Relaxed crystal structures

Cs2SrSnI6 (P4/mmm), relaxed in r2SCAN+rVV10:
{"group": "P4/mmm", "cell": {"a": 6.261, "c": 12.566}, "sites": [["Cs", "2h", 0.5, 0.5, 0.243], ["Sn", "1a", 0, 0, 0], ["Sr", "1b", 0, 0, 0.5], ["I", "2f", 0, 0.5, 0], ["I", "2e", 0, 0.5, 0.5], ["I", "2g", 0, 0, 0.2455]]}

Cs2SrSnI6 (P4/mmm), relaxed in r2SCAN+rVV10:
{"group": "P4/mmm", "cell": {"a": 8.882, "c": 6.259}, "sites": [["Cs", "2e", 0, 0.5, 0.5], ["Sn", "1a", 0, 0, 0], ["Sr", "1c", 0.5, 0.5, 0], ["I", "1b", 0, 0, 0.5], ["I", "1d", 0.5, 0.5, 0.5], ["I", "4j", 0.2465, 0.2465, 0]]}

Cs2SrSnI6 (Fm-3m), relaxed in r2SCAN+rVV10:
{"group": "Fm-3m", "cell": {"a": 12.559}, "sites": [["Cs", "8c", 0.25, 0.25, 0.25], ["Sn", "4a", 0, 0, 0], ["Sr", "4b", 0.5, 0.5, 0.5], ["I", "24e", 0.2468, 0, 0]]}

Cs2PbSnI6 (Fm-3m), relaxed in r2SCAN+rVV10:
{"group": "Fm-3m", "cell": {"a": 12.426}, "sites": [["Cs", "8c", 0.25, 0.25, 0.25], ["Sn", "4a", 0, 0, 0], ["Pb", "4b", 0.5, 0.5, 0.5], ["I", "24e", 0.2476, 0, 0]]}

Cs2PbSnI6 (Fm-3m), relaxed in r2SCAN:
{"group": "Fm-3m", "cell": {"a": 12.564}, "sites": [["Cs", "8c", 0.25, 0.25, 0.25], ["Sn", "4a", 0, 0, 0], ["Pb", "4b", 0.5, 0.5, 0.5], ["I", "24e", 0.2476, 0, 0]]}

CsGaI4 (F-43m), relaxed in r2SCAN+rVV10:
{"group": "F-43m", "cell": {"a": 11.463}, "sites": [["Cs", "4b", 0.5, 0.5, 0.5], ["Ga", "4a", 0, 0, 0], ["I", "16e", 0.1282, 0.1282, 0.1282]]}
